Relaxed structures: Hf3Sc on amorphous SiO2

The learned potential PET-MAD made the oxide and the electrode by melting and quenching. DFT then relaxed the atoms toward forces of 0.1 eV/Å.

A periodic stack of oxide and electrode (Hf40O68Sc13Si34), relaxed in r2SCAN:
155
Lattice="10.5 0 0 0 10.5 0 0 0 26.8631" pbc="T T T"
O 2.175 6.517 0.02
O 6.595 6.875 0.149
Si 3.2 7.603 0.65
O 5.386 4.587 0.719
O 6.508 2.267 1.005
Si 5.071 3.03 0.952
O 9.204 2.947 1.081
O 6.981 9.348 1.089
Si 0.12 3.762 1.194
Si 5.762 6.053 1.252
O 1.384 2.793 1.507
O 4.376 6.859 1.484
O 2.47 8.566 1.704
Si 7.892 2.366 1.864
O 4.048 2.818 2.2
O 8.225 0.857 2.345
O 2.599 0.621 2.356
O 10.429 4.848 2.386
Si 2.549 2.23 2.486
Si 7.653 9.842 2.471
O 6.71 5.885 2.557
O 8.854 8.797 2.752
Si 2.287 9.629 2.893
O 7.51 3.349 3.095
O 0.764 9.522 3.389
Si 7.206 4.828 3.69
O 6.595 9.811 3.695
Si 10.046 8.571 3.814
Si 10.195 5.453 3.872
O 0.016 7.037 3.856
O 2.15 2.655 3.986
O 3.241 9.294 4.163
O 8.631 5.303 4.319
O 5.97 4.728 4.721
O 0.748 4.745 4.885
O 10.224 1.127 5.089
Si 1.929 3.676 5.218
O 9.512 9.052 5.28
Si 6.348 9.935 5.297
O 3.345 4.417 5.483
O 4.926 0.225 5.562
Si 3.5 9.899 5.645
Si 9.255 0.041 5.864
O 7.649 0.287 5.904
Si 4.875 4.834 5.905
O 6.177 8.478 5.956
O 2.191 0.273 6.08
Si 0.868 1.186 6.308
O 1.381 2.721 6.445
O 4.784 6.327 6.564
O 3.675 8.729 6.771
O 5.352 3.919 7.144
Si 5.226 7.869 7.216
O 10.186 0.307 7.261
Sc 6.539 2.684 8.301
Sc 4.739 5.328 8.702
Sc 3.004 8.876 8.883
Sc 0.448 6.521 9.241
Hf 9.466 10.236 9.471
Hf 3.919 1.406 9.718
Hf 7.781 5.097 9.896
Hf 5.864 8.192 9.908
Hf 9.373 2.575 10.346
Hf 2.243 3.792 10.608
Hf 1.414 0.486 10.849
Hf 6.667 0.681 10.87
Hf 5.414 3.548 10.952
Hf 8.575 7.688 10.988
Sc 3.217 6.671 11.065
Hf 10.383 5.298 11.715
Hf 4.003 9.716 11.768
Hf 0.623 8.285 11.949
Hf 6.258 6.266 12.197
Hf 9.242 0.263 12.415
Hf 3.442 1.914 12.667
Hf 7.963 3.828 12.675
Hf 6.789 9.02 12.982
Hf 0.256 2.692 13.281
Hf 2.392 4.915 13.489
Hf 4.13 7.6 13.89
Hf 1.659 10.304 13.889
Sc 5.211 4.035 14
Hf 8.934 6.672 13.958
Hf 6.99 1.396 14.185
Hf 1.421 7.478 14.894
Sc 4.356 10.473 15.05
Hf 9.688 9.304 15.188
Hf 2.06 2.415 15.528
Hf 0.215 4.721 15.634
Hf 6.131 6.486 15.582
Hf 7.685 3.943 15.812
Hf 9.668 1.651 16.029
Sc 6.873 9.362 16.125
Hf 4.704 2.68 16.6
Hf 3.176 5.315 16.591
Hf 3.744 8.074 16.882
Hf 1.716 10.232 17.031
Hf 8.604 6.767 17.075
Hf 7.153 1.629 17.531
Hf 0.922 7.071 17.825
Hf 4.606 0.08 18.108
Hf 5.961 4.832 18.216
Sc 9.219 9.736 18.244
Sc 9.566 3.956 18.362
Sc 2.229 3.165 18.46
Sc 6.288 7.881 18.699
O 0.676 9.272 18.803
Si 7.943 5.887 19.629
Sc 3.438 6.444 19.67
O 0.621 3.628 19.786
O 1.505 7.135 19.96
Si 1.104 8.661 20.257
O 1.001 1.207 20.586
O 2.347 9.498 20.943
Si 0.341 2.647 21.014
O 10.301 8.863 21.224
O 9.268 2.491 21.297
O 8.272 6.039 21.343
Si 1.905 0.372 21.659
O 6.734 2.07 21.942
O 3.088 1.378 22.123
Si 8.298 1.704 22.324
O 3.406 6.595 22.288
O 8.761 0.165 22.419
O 1.064 3.035 22.435
O 6.149 7.118 22.495
Si 10.033 9.674 22.608
O 3.433 4.045 22.679
Si 7.391 6.04 22.671
O 0.906 0.016 22.907
Si 2.565 2.701 22.94
O 6.697 4.608 23.052
Si 4.706 7.214 23.163
Si 6.653 3.024 23.309
Si 3.217 5.418 23.501
O 4.341 8.676 23.708
O 8.147 2.468 23.788
O 9.757 8.68 23.811
O 8.231 6.534 23.983
O 5.421 2.602 24.25
O 4.486 6.051 24.327
O 2.769 2.34 24.494
O 1.966 5.288 24.506
Si 9.246 7.506 24.778
O 4.322 0.326 25.122
Si 4.22 1.917 25.092
Si 4.641 9.27 25.19
O 0.02 6.715 25.335
O 6.198 9.018 25.498
Si 1.171 5.748 25.87
O 8.584 8.223 26.073
O 3.757 8.521 26.306
O 4.232 2.47 26.58
O 0.484 4.514 26.663
Si 7.102 8.368 26.667

A periodic stack of oxide and electrode (Hf40O68Sc13Si34), relaxed in r2SCAN:
155
Lattice="10.5 0 0 0 10.5 0 0 0 27.6047" pbc="T T T"
O 4.815 2.012 0.444
Si 9.026 7.848 1.006
O 2.674 0.846 1.233
O 7.578 8.537 1.269
Si 6.091 9.167 1.305
O 10.123 8.846 1.617
O 9.361 6.414 1.726
O 5.97 0.198 1.96
Si 5.282 1.671 1.952
O 5.268 8.108 2.209
O 0.59 0.58 2.423
O 1.447 6.142 2.611
O 5.96 3.002 2.677
Si 2.13 1.089 2.784
Si 10.183 9.859 2.84
Si 10.359 5.888 2.912
O 3.948 1.944 3.002
O 3.644 4.609 3.049
O 10.176 4.305 3.189
O 8.682 10.301 3.337
O 1.551 2.463 3.542
Si 4.594 3.413 3.549
Si 2.641 5.766 3.667
Si 5.122 7.571 3.708
O 2.725 10.457 3.849
O 3.61 7.046 3.898
Si 0.136 3.058 4.11
O 9.288 2.152 4.178
O 0.346 9.169 4.15
O 6.162 6.404 4.252
O 9.92 6.647 4.271
Si 8.535 0.798 4.612
O 5.501 8.798 4.701
O 6.987 0.998 5.024
O 1.909 5.315 5.021
O 4.84 3.619 5.125
Si 3.033 10.408 5.44
O 4.28 0.951 5.672
O 0.412 3.345 5.713
Si 0.195 9.614 5.686
Si 6.711 6.38 5.793
Si 9.734 6.873 5.845
O 9.434 0.154 5.857
O 8.134 7.074 6.032
O 1.489 0.072 6.09
Si 5.839 0.919 6.191
O 3.528 9.044 6.214
O 6.837 4.824 6.28
Si 5.133 8.743 6.305
O 10.479 8.201 6.446
Si 1.344 4.63 6.487
Si 5.575 3.792 6.568
O 10.285 5.627 6.743
O 5.63 7.227 6.757
O 5.982 9.98 6.948
O 6.069 2.3 7.041
Sc 0.483 1.8 7.418
O 4.813 4.402 7.843
Sc 8.974 4.354 8.193
Sc 2.823 4.074 8.616
Sc 5.387 6.217 9.175
Sc 0.541 6.557 9.188
Hf 2.745 0.868 9.413
Sc 5.771 3.104 9.646
Hf 0.636 2.939 10.057
Hf 8.395 8.229 10.166
Hf 3.234 8.368 10.22
Hf 0.067 10.446 10.346
Hf 5.417 0.005 10.763
Hf 8.473 2.243 10.772
Hf 7.835 5.336 10.76
Hf 2.606 5.684 11.249
Hf 3.32 2.717 11.509
Hf 6.05 7.785 11.797
Hf 0.65 7.992 11.822
Hf 10.47 5.04 12.011
Hf 5.274 4.888 12.206
Hf 2.678 10.359 12.193
Hf 8.111 10.148 12.415
Hf 0.394 1.883 12.852
Hf 6.141 2.029 12.887
Hf 8.586 7.16 13.358
Hf 3.472 7.531 13.391
Hf 8.232 3.997 13.461
Hf 5.595 9.72 14.162
Sc 3.396 1.666 14.255
Hf 3.178 4.569 14.369
Hf 0.055 9.736 14.421
Hf 0.841 6.683 14.476
Hf 5.793 6.533 14.867
Hf 8.466 1.372 14.992
Sc 0.18 3.841 15.228
Hf 2.799 9.379 15.621
Hf 6.189 3.508 15.672
Hf 7.984 8.822 16.027
Hf 8.407 5.836 16.285
Hf 1.553 1.431 16.444
Hf 3.071 6.526 16.642
Hf 4.638 0.891 16.669
Hf 0.267 7.819 17.066
Hf 5.289 8.505 17.067
Hf 9.984 10.451 17.43
Hf 8.71 3.215 17.524
Sc 3.294 3.561 17.56
Hf 5.845 5.524 17.724
Hf 0.556 5.083 17.936
Sc 7.152 0.549 18.339
Sc 2.668 9.822 18.577
Sc 8.366 7.688 18.872
Sc 0.426 2.022 19.274
Si 10.472 9.679 19.909
O 7.239 0.265 20.306
O 1.486 9.097 20.685
O 6.723 8.186 20.794
O 9.154 8.905 20.758
O 10.469 0.64 20.98
Si 7.674 9.539 21.178
O 4.037 8.637 21.255
O 4.979 6.161 21.412
O 2.39 6.634 21.382
Si 5.378 7.743 21.603
Si 2.47 8.244 21.644
O 0.865 2.71 22.058
O 3.071 4.201 22.104
Si 3.553 5.746 22.107
Si 0.265 1.228 22.435
O 7.518 9.792 22.783
Si 1.763 3.734 22.952
O 5.734 7.979 23.176
O 2.301 8.376 23.275
O 0.891 5.035 23.404
O 1.23 0.352 23.453
O 9.541 1.199 23.551
O 3.704 6.221 23.667
Si 6.719 9.006 23.949
O 2.179 2.959 24.313
Si 2.942 7.429 24.45
Si 0.05 0.41 24.62
O 9.86 6.639 24.839
Si 0.642 5.644 24.901
O 7.789 8.217 24.87
O 5.803 9.929 24.932
O 10.102 9.446 25.161
O 1.834 6.652 25.351
Si 9.279 8.038 25.45
O 3.823 8.303 25.488
Si 1.388 2.861 25.733
O 0.45 1.507 25.767
O 0.594 4.303 25.874
Si 4.678 9.558 26.052
O 3.678 0.3 26.387
O 2.489 2.643 26.896
O 9.239 7.771 27.032
O 5.448 9.184 27.434
Si 3.376 1.437 27.509
